Relaxed structures from a DFT study of one H2 molecule in amorphous HfSiO4

They can include metastable forms, forms that only their symmetry keeps from distorting, and reference structures, such as a clean host or a free molecule. Many lattices were held, and may come from another functional. Learned potentials proposed many of the starting structures, and made any amorphous part.

A cell of the film with one added H2 (2 H, 18 Hf, 72 O and 18 Si atoms), relaxed in r2SCAN+rVV10:
110
Lattice="11.6699 0.1349 -0.0654 0.1347 11.7919 0.1123 -0.0658 0.1134 11.0228" pbc="T T T"
O 6.421 5.688 0.026
H 2.313 10.877 0.223
Si 9.663 0.138 0.258
O 7.545 3.059 0.312
O 2.824 3.036 0.371
O 3.199 7.41 0.351
Hf 6.374 11.024 0.502
Hf 5.701 2.371 0.691
O 1.692 5.293 0.798
O 10.302 10.46 0.794
Hf 9.246 8.812 1.068
Hf 10.194 3.222 1.188
O 9.942 5.222 1.331
O 9.781 1.278 1.37
O 0.444 3.065 1.506
Si 1.863 3.819 1.48
Si 6.696 6.187 1.499
O 5.16 9.647 1.5
O 7.748 7.433 1.743
O 7.734 10.003 1.825
O 4.957 3.703 1.925
Hf 3.815 8.281 2.001
O 6.13 0.874 2.055
O 5.432 6.972 2.16
O 10.463 7.755 2.169
O 7.178 4.971 2.456
Si 10.405 6.194 2.519
O 2.176 9.025 2.776
O 2.604 3.872 2.913
Hf 6.602 8.738 2.979
O 9.235 3.277 3.064
O 0.154 5.572 3.2
Si 4.196 3.862 3.361
Si 8.3 4.577 3.507
O 9.268 5.893 3.743
Hf 5.638 0.867 4.006
O 4.738 8.362 3.974
Si 2.097 10.008 4.047
O 3.379 10.994 4.039
O 4.615 2.52 4.168
O 4.572 5.166 4.242
O 6.246 10.545 4.202
O 0.546 10.42 4.255
O 8.021 8.725 4.396
O 7.48 0.945 4.738
Si 0.516 6.015 4.722
O 1.846 6.936 4.739
O 7.746 3.827 4.838
O 9.977 11.876 4.873
Hf 9.214 2.154 4.966
O 11.114 2.641 5.065
O 11.005 7.075 5.217
Hf 8.209 10.673 5.183
O 7.291 6.334 5.391
Hf 4.633 9.944 5.439
Si 11.099 10.741 5.361
O 2.604 9.229 5.506
O 0.903 4.709 5.564
Hf 5.274 6.477 5.571
O 9.969 9.564 5.642
Hf 9.134 7.411 5.716
O 4.782 0.224 5.788
Si 0.459 3.276 6.126
Si 2.329 7.688 6.083
O 5.816 8.459 6.216
O 1.782 2.334 6.369
O 3.659 7.028 6.622
Hf 7.768 4.703 6.745
O 8.969 2.98 6.783
O 0.251 10.858 6.768
O 9.274 5.826 6.908
O 7.51 10.649 6.982
O 5.749 5.253 7.181
O 1.259 7.818 7.244
Si 4.68 0.168 7.429
O 9.636 0.587 7.526
O 11.463 3.608 7.524
O 4.701 10.299 7.598
O 8.218 8.197 7.697
O 3.252 0.735 7.918
Si 2.019 1.772 7.866
O 5.994 0.793 8.075
Hf 6.292 8.999 8.103
O 10.681 7.83 8.34
Hf 10.261 2.319 8.385
O 0.637 1.109 8.455
Hf 11.378 11.216 8.579
Si 0.581 7.989 8.682
Hf 7.952 11.846 8.675
O 2.472 3.044 8.785
Si 9.339 8.573 8.831
O 7.469 4.567 8.932
O 9.548 10.2 8.854
O 8.143 2.063 8.988
O 5.53 7.458 8.999
Hf 5.587 5.536 9.245
O 0.709 9.483 9.272
O 1.166 6.878 9.694
O 6.689 10.291 9.662
O 3.344 5.348 9.839
Si 8.106 3.402 9.877
O 4.935 3.502 9.918
O 10.461 0.736 9.968
Si 3.319 3.661 9.967
O 9.748 3.543 10.125
O 8.925 8.136 10.319
Si 2.289 6.356 10.698
O 5.072 0.819 10.773
O 8.163 11.923 10.854
H 2.85 11.412 11.108

A cell of the film with one added H2 (2 H, 18 Hf, 72 O and 18 Si atoms), relaxed in r2SCAN+rVV10:
110
Lattice="11.6699 0.1349 -0.0654 0.1347 11.7919 0.1123 -0.0658 0.1134 11.0228" pbc="T T T"
Si 9.67 0.13 0.231
H 2.765 11.418 0.193
O 2.826 3.025 0.341
O 7.555 3.05 0.286
O 3.206 7.399 0.327
H 2.199 10.967 0.386
Hf 6.379 11.014 0.476
Hf 5.711 2.361 0.664
O 1.696 5.283 0.769
O 10.31 10.453 0.768
Hf 9.256 8.805 1.046
Hf 10.198 3.212 1.161
O 9.787 1.268 1.345
O 9.947 5.213 1.305
O 0.448 3.057 1.479
Si 1.867 3.808 1.451
Si 6.704 6.178 1.472
O 5.165 9.636 1.474
O 7.756 7.423 1.716
O 7.74 9.993 1.799
O 4.962 3.69 1.897
O 6.137 0.862 2.028
Hf 3.823 8.269 1.977
O 5.44 6.962 2.135
O 10.47 7.744 2.146
O 7.184 4.96 2.428
Si 10.41 6.183 2.494
O 2.185 9.019 2.749
O 2.609 3.862 2.884
O 9.24 3.267 3.038
Hf 6.61 8.728 2.953
O 0.16 5.56 3.175
Si 4.202 3.85 3.332
Si 8.305 4.567 3.481
O 9.274 5.882 3.717
Hf 5.642 0.854 3.979
O 4.746 8.349 3.951
Si 2.105 10.003 4.019
O 3.389 10.987 4.013
O 4.619 2.509 4.14
O 4.579 5.154 4.213
O 0.552 10.415 4.224
O 6.252 10.533 4.176
O 8.029 8.714 4.37
O 7.484 0.934 4.71
Si 0.523 6.004 4.695
O 1.851 6.927 4.709
O 7.75 3.817 4.811
O 9.983 11.867 4.846
Hf 9.219 2.144 4.939
O 11.12 2.632 5.037
O 11.011 7.061 5.193
Hf 8.215 10.663 5.157
Si 11.107 10.732 5.332
O 7.297 6.324 5.364
Hf 4.64 9.932 5.416
O 0.913 4.697 5.537
Hf 5.28 6.468 5.541
O 2.609 9.223 5.479
O 9.978 9.555 5.614
Hf 9.141 7.4 5.692
O 4.79 0.212 5.763
Si 0.466 3.265 6.097
Si 2.335 7.68 6.052
O 5.827 8.449 6.191
O 1.787 2.321 6.34
O 3.667 7.023 6.591
Hf 7.772 4.692 6.718
O 0.258 10.851 6.74
O 8.974 2.97 6.756
O 9.278 5.816 6.884
O 7.519 10.64 6.956
O 5.754 5.244 7.153
O 1.266 7.808 7.214
Si 4.688 0.157 7.404
O 9.643 0.578 7.5
O 11.47 3.597 7.495
O 4.709 10.289 7.574
O 8.227 8.188 7.675
Si 2.026 1.762 7.838
O 3.259 0.725 7.891
O 6.002 0.783 8.049
Hf 6.301 8.988 8.078
O 10.69 7.823 8.313
O 0.645 1.101 8.43
Hf 10.268 2.31 8.358
Hf 11.387 11.208 8.551
Hf 7.96 11.837 8.649
Si 0.59 7.982 8.653
O 2.482 3.036 8.753
Si 9.348 8.565 8.807
O 9.557 10.192 8.83
O 7.474 4.557 8.905
O 8.15 2.054 8.962
O 5.535 7.448 8.972
Hf 5.592 5.526 9.218
O 0.722 9.476 9.24
O 6.697 10.28 9.637
O 1.176 6.872 9.666
O 3.351 5.338 9.813
O 10.467 0.728 9.941
Si 8.113 3.394 9.85
O 4.942 3.491 9.893
Si 3.326 3.651 9.94
O 9.755 3.536 10.097
O 8.938 8.128 10.297
O 5.079 0.81 10.746
Si 2.296 6.347 10.671
O 8.169 11.914 10.829
O 6.362 5.791 11.022

A cell of the film with one added H2 (2 H, 18 Hf, 72 O and 18 Si atoms), relaxed in r2SCAN+rVV10:
110
Lattice="11.6699 0.1349 -0.0654 0.1347 11.7919 0.1123 -0.0658 0.1134 11.0228" pbc="T T T"
Si 9.687 0.117 0.232
O 2.836 3.018 0.342
O 7.573 3.041 0.288
O 3.215 7.394 0.322
Hf 6.397 11.007 0.477
Hf 5.727 2.353 0.666
O 1.708 5.277 0.77
O 10.324 10.437 0.765
Hf 9.268 8.791 1.041
Hf 10.211 3.2 1.163
O 9.806 1.254 1.347
O 9.957 5.201 1.305
O 0.46 3.05 1.483
Si 1.879 3.802 1.453
Si 6.714 6.167 1.473
O 5.185 9.629 1.476
O 7.767 7.413 1.716
O 7.758 9.984 1.799
O 4.975 3.682 1.896
O 6.157 0.856 2.031
Hf 3.837 8.265 1.97
O 5.449 6.953 2.13
O 10.482 7.733 2.144
O 7.195 4.953 2.432
Si 10.423 6.172 2.493
O 2.199 9.007 2.749
O 2.623 3.857 2.885
O 9.252 3.257 3.039
Hf 6.624 8.72 2.953
O 0.173 5.549 3.172
Si 4.215 3.843 3.332
Si 8.318 4.557 3.482
O 9.288 5.872 3.718
O 4.761 8.343 3.947
Hf 5.661 0.849 3.982
Si 2.118 9.989 4.019
O 3.401 10.975 4.013
O 4.633 2.5 4.139
O 4.595 5.146 4.213
O 0.568 10.403 4.227
O 6.268 10.527 4.176
O 8.042 8.705 4.372
O 7.501 0.926 4.716
Si 0.537 5.994 4.692
O 1.867 6.914 4.707
O 7.764 3.807 4.813
O 9.998 11.857 4.848
Hf 9.235 2.135 4.94
O 11.135 2.62 5.038
O 11.027 7.055 5.188
Hf 8.23 10.654 5.158
Si 11.121 10.722 5.334
O 7.312 6.315 5.365
Hf 4.654 9.926 5.412
O 0.923 4.689 5.537
Hf 5.295 6.458 5.542
O 2.625 9.209 5.478
O 9.992 9.545 5.615
Hf 9.156 7.391 5.69
O 4.804 0.205 5.763
Si 0.481 3.256 6.098
Si 2.351 7.666 6.051
O 5.836 8.439 6.191
O 1.804 2.315 6.342
O 3.679 7.005 6.593
Hf 7.788 4.683 6.719
O 0.273 10.841 6.741
O 8.99 2.96 6.757
O 9.295 5.805 6.881
O 7.532 10.63 6.957
O 5.77 5.235 7.155
O 1.278 7.794 7.21
Si 4.702 0.148 7.404
O 9.657 0.568 7.502
O 11.484 3.587 7.496
O 4.722 10.28 7.572
O 8.238 8.178 7.671
Si 2.041 1.753 7.839
O 3.274 0.717 7.89
O 6.016 0.773 8.051
Hf 6.313 8.98 8.078
O 10.7 7.809 8.307
O 0.66 1.09 8.43
Hf 10.283 2.299 8.359
Si 0.601 7.966 8.647
Hf 11.399 11.197 8.551
Hf 7.973 11.827 8.65
O 2.496 3.026 8.756
Si 9.36 8.553 8.803
O 9.57 10.18 8.829
O 7.49 4.548 8.907
O 8.165 2.045 8.963
O 5.551 7.44 8.976
Hf 5.607 5.517 9.219
O 0.731 9.46 9.236
O 6.711 10.272 9.637
O 1.187 6.857 9.661
O 3.365 5.329 9.815
O 10.484 0.716 9.942
Si 8.129 3.385 9.851
O 4.956 3.482 9.896
Si 3.34 3.642 9.942
O 9.772 3.525 10.098
O 8.949 8.114 10.291
Si 2.307 6.338 10.67
O 5.094 0.802 10.752
H 2.475 10.507 10.825
O 8.186 11.904 10.829
O 6.375 5.778 11.024
H 2.921 11.08 11.01

A cell of the film with one added H2 (2 H, 18 Hf, 72 O and 18 Si atoms), relaxed in r2SCAN+rVV10:
110
Lattice="11.6699 0.1349 -0.0654 0.1347 11.7919 0.1123 -0.0658 0.1134 11.0228" pbc="T T T"
O 6.43 5.703 0.047
Si 9.672 0.154 0.28
O 7.556 3.076 0.334
O 2.825 3.052 0.387
O 3.201 7.432 0.371
H 2.156 10.891 0.44
H 2.729 11.367 0.362
Hf 6.381 11.041 0.523
Hf 5.712 2.386 0.711
O 1.698 5.311 0.818
O 10.31 10.475 0.816
Hf 9.254 8.828 1.091
Hf 10.199 3.238 1.21
O 9.789 1.292 1.394
O 9.945 5.238 1.353
O 0.448 3.084 1.528
Si 1.867 3.835 1.499
Si 6.701 6.203 1.52
O 5.166 9.664 1.521
O 7.753 7.449 1.765
O 7.741 10.019 1.846
O 4.962 3.716 1.943
Hf 3.822 8.297 2.022
O 6.138 0.888 2.075
O 5.436 6.988 2.178
O 10.468 7.77 2.193
O 7.181 4.987 2.479
Si 10.409 6.208 2.542
O 2.184 9.042 2.801
O 2.61 3.888 2.932
Hf 6.609 8.755 3.001
O 9.239 3.293 3.085
O 0.159 5.586 3.222
Si 4.203 3.877 3.379
Si 8.304 4.593 3.529
O 9.273 5.908 3.766
Hf 5.644 0.881 4.027
O 4.747 8.378 3.996
Si 2.106 10.028 4.068
O 3.39 11.012 4.061
O 4.622 2.536 4.187
O 6.254 10.56 4.224
O 4.58 5.181 4.261
O 0.556 10.444 4.276
O 8.029 8.74 4.418
Si 0.523 6.029 4.742
O 7.487 0.96 4.757
O 1.852 6.952 4.757
O 7.751 3.843 4.86
O 9.985 11.894 4.896
Hf 9.22 2.17 4.986
O 11.121 2.659 5.082
O 11.012 7.086 5.24
Hf 8.217 10.689 5.204
O 7.297 6.349 5.414
Si 11.108 10.759 5.382
O 2.612 9.247 5.527
Hf 4.641 9.96 5.463
O 0.914 4.723 5.585
Hf 5.28 6.491 5.592
Hf 9.141 7.425 5.739
O 9.979 9.581 5.661
O 4.791 0.239 5.811
Si 0.467 3.29 6.144
Si 2.335 7.705 6.1
O 5.823 8.474 6.239
O 1.788 2.345 6.388
O 3.664 7.043 6.64
O 8.976 2.994 6.804
Hf 7.774 4.716 6.767
O 0.259 10.876 6.79
O 9.28 5.84 6.93
O 7.52 10.665 7.003
O 5.755 5.267 7.202
O 1.264 7.835 7.26
Si 4.69 0.184 7.452
O 11.471 3.621 7.542
O 9.646 0.603 7.55
O 4.71 10.316 7.622
O 8.227 8.213 7.72
O 3.263 0.754 7.941
Si 2.028 1.789 7.887
O 6.005 0.809 8.096
Hf 6.301 9.014 8.126
Hf 10.27 2.334 8.408
O 10.69 7.846 8.362
O 0.649 1.126 8.481
Hf 11.389 11.232 8.601
Si 0.591 8.005 8.7
Hf 7.962 11.861 8.697
O 2.482 3.067 8.799
Si 9.348 8.589 8.853
O 9.558 10.216 8.878
O 8.153 2.079 9.011
O 7.476 4.582 8.954
O 5.538 7.474 9.02
Hf 5.594 5.552 9.267
O 0.722 9.499 9.29
O 1.176 6.893 9.71
O 6.698 10.306 9.684
Si 8.115 3.419 9.899
O 4.943 3.517 9.941
O 3.355 5.366 9.864
O 10.472 0.752 9.992
Si 3.327 3.679 9.987
O 9.757 3.561 10.146
O 8.933 8.151 10.341
Si 2.296 6.374 10.718
O 5.08 0.836 10.793
O 8.173 11.939 10.876

A cell of the film with one added H2 (2 H, 18 Hf, 72 O and 18 Si atoms), relaxed in r2SCAN+rVV10:
110
Lattice="11.6699 0.1349 -0.0654 0.1347 11.7919 0.1123 -0.0658 0.1134 11.0228" pbc="T T T"
Si 9.66 0.165 0.217
H 2.476 11.551 0.248
O 2.811 3.067 0.331
O 7.549 3.09 0.276
O 3.196 7.442 0.306
H 1.995 10.993 0.376
Hf 6.366 11.053 0.461
Hf 5.705 2.401 0.654
O 1.688 5.328 0.762
O 10.298 10.487 0.753
Hf 9.241 8.841 1.03
Hf 10.186 3.249 1.149
O 9.778 1.304 1.329
O 9.93 5.25 1.292
Si 1.854 3.852 1.442
O 0.435 3.101 1.469
Si 6.692 6.213 1.461
O 5.15 9.675 1.458
O 7.743 7.46 1.705
O 7.726 10.03 1.784
O 4.949 3.729 1.884
O 6.128 0.903 2.018
Hf 3.811 8.305 1.962
O 5.427 6.998 2.12
O 10.456 7.782 2.131
O 7.172 4.996 2.417
Si 10.396 6.221 2.48
O 2.169 9.044 2.736
O 2.598 3.903 2.875
Hf 6.596 8.766 2.94
O 9.231 3.304 3.029
O 0.146 5.598 3.159
Si 4.19 3.891 3.32
Si 8.294 4.603 3.47
O 9.261 5.92 3.705
O 4.733 8.389 3.935
Hf 5.633 0.895 3.969
Si 2.089 10.03 4.005
O 3.37 11.017 3.998
O 4.609 2.549 4.128
O 4.569 5.194 4.201
O 0.536 10.44 4.211
O 6.239 10.573 4.163
O 8.015 8.751 4.357
O 7.473 0.972 4.704
Si 0.509 6.04 4.68
O 1.841 6.959 4.697
O 7.74 3.854 4.801
O 9.97 11.901 4.828
Hf 9.209 2.18 4.93
O 11.11 2.661 5.03
Hf 8.202 10.699 5.144
O 11 7.102 5.175
Si 11.092 10.767 5.319
O 7.286 6.361 5.354
Hf 4.625 9.971 5.399
O 0.894 4.733 5.522
Hf 5.269 6.504 5.532
O 2.596 9.252 5.465
O 9.963 9.59 5.605
O 4.772 0.251 5.747
Hf 9.129 7.438 5.678
Si 2.323 7.711 6.041
Si 0.455 3.301 6.087
O 5.809 8.486 6.177
O 1.78 2.363 6.33
O 3.653 7.052 6.582
O 8.965 3.01 6.746
Hf 7.763 4.731 6.707
O 0.246 10.889 6.724
O 9.27 5.854 6.869
O 7.504 10.675 6.944
O 5.744 5.28 7.143
O 1.251 7.838 7.201
Si 4.674 0.195 7.388
O 9.629 0.616 7.483
O 11.46 3.635 7.485
O 4.695 10.327 7.557
O 8.212 8.224 7.66
Si 2.015 1.8 7.827
O 3.246 0.761 7.88
O 5.989 0.821 8.031
Hf 6.287 9.027 8.064
Hf 10.257 2.346 8.345
O 10.675 7.858 8.3
O 0.633 1.138 8.414
Hf 11.375 11.244 8.537
Si 0.576 8.016 8.639
Hf 7.947 11.875 8.635
O 2.472 3.071 8.745
Si 9.334 8.602 8.791
O 9.544 10.229 8.815
O 7.464 4.595 8.894
O 8.138 2.091 8.95
O 5.524 7.486 8.96
Hf 5.582 5.564 9.207
O 0.708 9.511 9.224
O 6.681 10.32 9.623
O 1.16 6.908 9.655
Si 8.105 3.432 9.838
O 3.338 5.377 9.801
O 10.456 0.762 9.926
O 4.93 3.532 9.886
Si 3.314 3.69 9.931
O 9.747 3.572 10.084
O 8.92 8.166 10.28
O 5.072 0.853 10.735
Si 2.284 6.387 10.658
O 8.159 11.948 10.814
O 6.353 5.829 11.01

A cell of the film with one added H2 (2 H, 18 Hf, 72 O and 18 Si atoms), relaxed in r2SCAN+rVV10:
110
Lattice="11.6699 0.1349 -0.0654 0.1347 11.7919 0.1123 -0.0658 0.1134 11.0228" pbc="T T T"
O 2.821 2.995 0.34
O 7.533 2.98 0.293
O 3.307 7.366 0.326
Si 9.818 11.875 0.356
Hf 6.393 10.961 0.496
Hf 5.694 2.298 0.676
O 10.324 10.404 0.776
O 1.794 5.292 0.855
Hf 9.273 8.756 1.058
Hf 10.215 3.167 1.17
O 9.969 5.17 1.312
O 9.816 1.221 1.357
O 0.463 3.054 1.487
Si 1.895 3.783 1.478
Si 6.722 6.125 1.483
O 5.186 9.582 1.507
O 7.776 7.37 1.725
O 7.759 9.939 1.819
O 4.967 3.63 1.92
O 6.138 0.799 2.042
Hf 3.851 8.212 2.008
O 5.468 6.905 2.168
O 10.486 7.699 2.165
O 7.204 4.904 2.432
Si 10.429 6.137 2.507
O 2.204 8.961 2.765
O 2.624 3.779 2.917
O 9.252 3.217 3.041
Hf 6.636 8.669 2.974
O 0.179 5.519 3.19
Si 4.217 3.786 3.36
Si 8.321 4.515 3.489
O 9.292 5.829 3.729
Hf 5.651 0.786 3.995
O 4.769 8.281 3.982
Si 2.128 9.952 4.03
O 3.422 10.924 4.02
O 4.644 2.448 4.169
O 4.589 5.095 4.236
O 0.578 10.373 4.234
O 6.274 10.467 4.198
O 8.058 8.655 4.386
O 7.498 0.872 4.717
Si 0.543 5.942 4.716
O 1.866 6.872 4.742
O 7.763 3.763 4.816
Hf 9.227 2.087 4.938
O 9.997 11.811 4.852
O 11.134 2.562 5.007
O 11.031 6.987 5.231
Hf 8.237 10.605 5.173
Si 11.128 10.685 5.34
O 7.315 6.266 5.371
Hf 4.662 9.865 5.439
O 0.943 4.619 5.529
Hf 5.298 6.42 5.548
O 2.622 9.175 5.495
O 10.007 9.501 5.626
Hf 9.158 7.341 5.712
O 4.805 0.143 5.782
Si 0.483 3.183 6.071
Si 2.353 7.635 6.078
O 5.87 8.396 6.206
O 1.798 2.237 6.334
O 3.696 6.994 6.606
Hf 7.778 4.634 6.726
O 0.277 10.816 6.747
O 8.983 2.914 6.756
O 9.282 5.758 6.91
O 7.541 10.586 6.974
O 5.765 5.194 7.162
O 1.299 7.758 7.254
O 9.653 0.531 7.507
O 11.47 3.52 7.46
Si 4.833 11.879 7.535
O 4.728 10.218 7.594
O 8.267 8.137 7.685
Si 2.043 1.698 7.839
O 3.263 0.647 7.9
O 6.008 0.717 8.071
Hf 6.334 8.932 8.095
Hf 10.265 2.261 8.364
O 10.734 7.778 8.365
O 0.659 1.062 8.452
Hf 11.401 11.172 8.559
O 2.523 2.98 8.73
Si 0.632 7.961 8.693
Hf 7.971 11.779 8.667
Si 9.379 8.516 8.827
O 9.58 10.144 8.845
O 7.473 4.495 8.915
O 8.145 1.997 8.959
O 5.566 7.394 8.983
Hf 5.604 5.473 9.229
O 0.76 9.465 9.252
H 0.465 4.322 9.402
O 1.229 6.894 9.739
O 6.719 10.224 9.656
O 3.358 5.294 9.812
O 10.469 0.684 9.947
Si 8.098 3.326 9.862
O 4.945 3.441 9.908
Si 3.329 3.607 9.938
O 9.734 3.469 10.115
H 0.293 4.534 10.094
O 8.946 8.08 10.31
Si 2.357 6.324 10.707
O 5.08 0.742 10.76
O 8.18 11.868 10.85
O 6.367 5.742 11.035

A cell of the film with one added H2 (2 H, 18 Hf, 72 O and 18 Si atoms), relaxed in r2SCAN+rVV10:
110
Lattice="11.9162 0.0882 -0.0475 0.099 10.9566 -0.0227 -0.0435 -0.0213 11.7069" pbc="T T T"
Hf 5.64 10.255 0.224
O 1.73 7.492 0.341
Hf 0.036 0.457 0.423
O 11.09 2.438 0.433
O 3.633 10.591 0.522
H 1.861 4.086 0.968
O 5.975 4.713 0.983
O 9.909 4.899 1.007
O 10.192 10.787 0.996
Hf 3.532 7.944 1.067
O 6.095 0.822 1.368
H 1.528 3.591 1.426
O 8.371 8.433 1.389
O 8.434 2.045 1.495
O 5.495 9.008 1.822
O 1.325 0.484 1.886
O 4.144 6.353 1.94
Si 2.907 10.793 1.979
Hf 10.132 3.327 2.201
Si 7.272 1.222 2.345
Si 5.522 5.567 2.284
O 2.764 9.192 2.507
Si 9.89 10.84 2.62
O 6.692 6.609 2.664
O 8.238 10.821 2.828
Hf 7.115 8.459 2.914
O 10.506 1.305 3.079
O 3.69 0.379 3.213
O 10.527 9.605 3.436
O 5.291 4.593 3.548
O 6.825 2.025 3.645
O 11.579 3.703 3.56
O 8.864 3.704 3.665
Hf 3.846 9.633 4.339
Si 7.842 2.88 4.589
O 5.742 9.138 4.583
Hf 11.652 1.969 4.819
O 8.055 8.323 4.801
O 0.762 8.614 4.769
O 9.821 6.381 4.91
Si 11.318 9.536 4.891
O 1.127 6.027 4.981
O 3.212 7.832 5.009
Si 5.677 4.85 5.102
Hf 11.347 5.173 5.199
O 11.499 0.083 5.339
O 8.721 1.743 5.404
O 1.596 1.894 5.426
O 6.065 6.374 5.372
Si 1.71 7.459 5.439
O 6.956 3.886 5.471
Si 9.237 7.643 5.714
O 3.156 10.616 5.856
O 4.419 4.509 6.045
O 10.372 8.765 5.973
O 10.902 3.296 6.08
Hf 6.435 8.072 6.204
Si 2.649 1.132 6.399
O 3.967 2.032 6.593
Si 8.712 1.267 6.966
O 11.19 5.579 7.124
O 8.3 7.43 7.079
O 1.567 7.554 7.071
O 7.511 0.256 7.245
Si 4.398 3.431 7.245
O 10.055 0.534 7.506
O 5.897 9.382 7.688
O 8.744 2.663 7.788
O 2.096 0.936 7.918
O 5.852 3.25 7.87
Hf 10.366 4.048 7.994
O 5.764 6.947 8.052
O 3.387 3.981 8.395
O 8.534 4.906 8.474
Si 1.946 7.641 8.601
O 11.722 2.794 8.725
O 0.111 10.119 8.661
Si 10.511 10.694 8.836
Hf 7.531 6.526 8.939
O 2.851 9.028 8.91
Hf 7.261 10.361 9.008
O 3.103 6.556 9.051
Hf 7.256 3.288 9.187
Hf 4.877 8.408 9.197
O 9.326 9.625 9.216
Hf 1.766 10.801 9.387
Si 3.05 4.982 9.606
O 0.707 7.583 9.611
O 7.669 1.302 9.676
O 7.2 8.326 9.888
O 5.385 10.354 9.912
O 6.496 5.184 10.065
O 1.622 4.602 10.203
O 10.738 4.716 10.15
O 10.438 0.661 10.259
Hf 0.3 3.213 10.52
O 1.223 1.339 10.745
O 5.862 2.883 10.712
O 8.783 6.401 10.756
O 8.66 3.468 10.855
O 4.056 4.937 10.866
Si 0.522 8.136 11.144
Si 5.55 4.378 11.158
Si 9.456 4.924 11.152
O 4.661 8.21 11.179
O 0.909 9.759 11.163
Hf 8.804 1.3 11.3
Hf 8.92 8.503 11.273
O 7.797 10.415 11.3
O 10.881 8.163 11.475

A cell of the film with one added H2 (2 H, 18 Hf, 72 O and 18 Si atoms), relaxed in r2SCAN+rVV10:
110
Lattice="11.9162 0.0882 -0.0475 0.099 10.9566 -0.0227 -0.0435 -0.0213 11.7069" pbc="T T T"
Hf 5.634 10.261 0.225
O 1.731 7.498 0.342
Hf 0.043 0.467 0.432
O 11.143 2.464 0.449
O 3.626 10.587 0.524
O 5.996 4.717 0.995
O 9.911 4.903 0.996
O 10.191 10.802 0.991
H 3.205 2.995 1.11
Hf 3.534 7.939 1.068
O 6.1 0.831 1.363
O 8.374 8.433 1.39
O 8.44 2.055 1.488
H 3.413 2.831 1.81
O 5.501 9.013 1.819
O 1.317 0.46 1.904
O 4.152 6.354 1.944
Si 2.906 10.786 1.984
Hf 10.141 3.336 2.197
Si 7.275 1.234 2.339
Si 5.528 5.568 2.293
O 2.772 9.184 2.513
Si 9.892 10.851 2.617
O 6.695 6.612 2.681
O 8.241 10.833 2.824
Hf 7.117 8.465 2.913
O 10.512 1.316 3.074
O 3.692 0.374 3.215
O 10.53 9.617 3.433
O 6.824 2.042 3.634
O 11.585 3.716 3.555
O 5.287 4.595 3.557
O 8.872 3.709 3.667
Hf 3.843 9.629 4.347
Si 7.843 2.887 4.586
O 5.738 9.135 4.582
Hf 11.665 1.98 4.811
O 8.052 8.335 4.804
O 0.764 8.626 4.778
O 9.817 6.397 4.903
Si 11.319 9.549 4.891
O 1.118 6.036 4.978
O 3.208 7.833 5.026
Si 5.671 4.848 5.112
Hf 11.338 5.181 5.187
O 11.5 0.097 5.335
O 8.71 1.741 5.4
O 1.604 1.9 5.437
O 6.061 6.371 5.384
Si 1.704 7.463 5.448
O 6.952 3.885 5.475
Si 9.235 7.656 5.713
O 3.162 10.62 5.862
O 10.368 8.779 5.971
O 10.892 3.3 6.062
O 4.408 4.51 6.054
Hf 6.432 8.073 6.204
Si 2.654 1.133 6.41
O 3.973 2.032 6.61
Si 8.707 1.262 6.96
O 11.18 5.583 7.113
O 8.3 7.438 7.079
O 1.557 7.549 7.08
O 7.511 0.245 7.241
Si 4.386 3.438 7.26
O 10.053 0.536 7.504
O 5.89 9.379 7.689
O 8.737 2.659 7.782
O 2.102 0.929 7.927
O 5.842 3.274 7.885
Hf 10.362 4.046 7.976
O 5.76 6.943 8.06
O 3.367 3.973 8.413
O 8.533 4.906 8.463
Si 1.935 7.629 8.611
O 11.736 2.799 8.684
O 0.108 10.129 8.67
Si 10.511 10.712 8.842
Hf 7.533 6.525 8.936
O 2.848 9.013 8.913
Hf 7.257 10.356 9.005
O 3.076 6.535 9.068
Hf 7.259 3.29 9.187
Hf 4.874 8.405 9.2
O 9.33 9.642 9.233
Hf 1.771 10.79 9.393
Si 3.048 4.967 9.637
O 0.692 7.585 9.618
O 7.658 1.298 9.669
O 7.205 8.326 9.883
O 5.381 10.352 9.912
O 10.74 4.708 10.131
O 6.519 5.183 10.077
O 10.438 0.698 10.257
O 1.645 4.562 10.286
Hf 0.29 3.19 10.494
O 1.23 1.331 10.743
O 5.877 2.884 10.725
O 8.796 6.402 10.745
O 8.672 3.461 10.848
O 4.085 4.951 10.87
Si 9.465 4.922 11.14
Si 5.57 4.381 11.171
Si 0.518 8.14 11.152
O 4.664 8.21 11.181
O 0.901 9.763 11.168
Hf 8.785 1.29 11.296
Hf 8.921 8.5 11.273
O 7.789 10.413 11.302
O 10.879 8.166 11.489
